Relaxed structures: F-43m GaAs(110) on Pnnm FeAs2(010)

4 cells of GaAs(110) on 6 of FeAs2(010), with [001] along [001]; the film is strained by +1.4% and −1.6% in the plane and −0.1% along its normal. The learned potential PET-MAD placed the film on the substrate, for up to three pairs of terminations. DFT then relaxed up to 6 Å on each side of the interface, with the rest of the substrate held and the rest of the film rigid, and the same atoms of each slab alone.

The strained slab of F-43m GaAs(110) alone (48 As and 48 Ga atoms), relaxed in r2SCAN+rVV10:
96
Lattice="5.7271 0 0 0 15.7233 0 0 0 35.84" pbc="T T F"
As 2.003 0.045 6.714
As 2.004 3.975 6.715
As 2.004 7.906 6.715
As 2.004 11.838 6.716
Ga 3.214 2.01 7.393
Ga 3.214 5.941 7.394
Ga 3.214 9.873 7.394
Ga 3.214 13.804 7.394
Ga 0.775 0.048 8.859
Ga 0.776 3.98 8.859
Ga 0.775 7.911 8.859
Ga 0.775 11.841 8.86
As 5.055 2.014 8.96
As 5.054 5.945 8.96
As 5.054 9.876 8.961
As 5.054 13.807 8.961
As 2.158 0.053 10.923
As 2.159 3.984 10.923
As 2.159 7.915 10.923
As 2.158 11.845 10.922
Ga 3.612 2.019 10.955
Ga 3.611 5.949 10.955
Ga 3.611 9.88 10.956
Ga 3.611 13.81 10.956
Ga 0.76 0.053 12.932
As 5.045 2.019 12.932
Ga 0.76 3.984 12.932
As 5.045 5.95 12.932
Ga 0.76 7.915 12.932
As 5.045 9.881 12.932
Ga 0.76 11.845 12.932
As 5.045 13.812 12.932
As 2.182 0.054 14.928
Ga 3.623 2.018 14.928
As 2.182 3.985 14.928
Ga 3.623 5.949 14.928
As 2.182 7.915 14.928
Ga 3.623 9.88 14.928
As 2.182 11.846 14.928
Ga 3.623 13.811 14.928
Ga 0.76 0.053 16.923
As 5.045 2.019 16.923
Ga 0.76 3.984 16.923
As 5.045 5.95 16.923
Ga 0.76 7.915 16.923
As 5.045 9.881 16.923
Ga 0.76 11.845 16.923
As 5.045 13.812 16.923
As 2.182 0.054 18.918
Ga 3.623 2.018 18.918
As 2.182 3.985 18.918
Ga 3.623 5.949 18.918
As 2.182 7.915 18.918
Ga 3.623 9.88 18.918
As 2.182 11.846 18.918
Ga 3.623 13.811 18.918
Ga 0.76 0.053 20.913
As 5.045 2.019 20.913
Ga 0.76 3.984 20.913
As 5.045 5.95 20.913
Ga 0.76 7.915 20.913
As 5.045 9.881 20.913
Ga 0.76 11.845 20.913
As 5.045 13.812 20.913
As 2.182 0.054 22.908
Ga 3.623 2.018 22.908
As 2.182 3.985 22.908
Ga 3.623 5.949 22.908
As 2.182 7.915 22.908
Ga 3.623 9.88 22.908
As 2.182 11.846 22.908
Ga 3.623 13.811 22.908
Ga 0.745 0.052 24.884
As 5.02 2.018 24.917
Ga 0.745 3.983 24.884
As 5.02 5.949 24.917
Ga 0.745 7.914 24.884
As 5.02 9.88 24.917
Ga 0.745 11.845 24.884
As 5.02 13.811 24.917
As 2.192 0.049 26.878
As 2.192 3.98 26.878
As 2.192 7.911 26.878
As 2.192 11.841 26.878
Ga 3.639 2.015 26.981
Ga 3.639 5.946 26.981
Ga 3.639 9.876 26.981
Ga 3.639 13.807 26.981
Ga 0.352 0.045 28.446
Ga 0.352 3.976 28.446
Ga 0.352 7.907 28.446
Ga 0.352 11.838 28.446
As 4.869 2.01 29.126
As 4.869 5.941 29.126
As 4.869 9.872 29.126
As 4.869 13.802 29.126
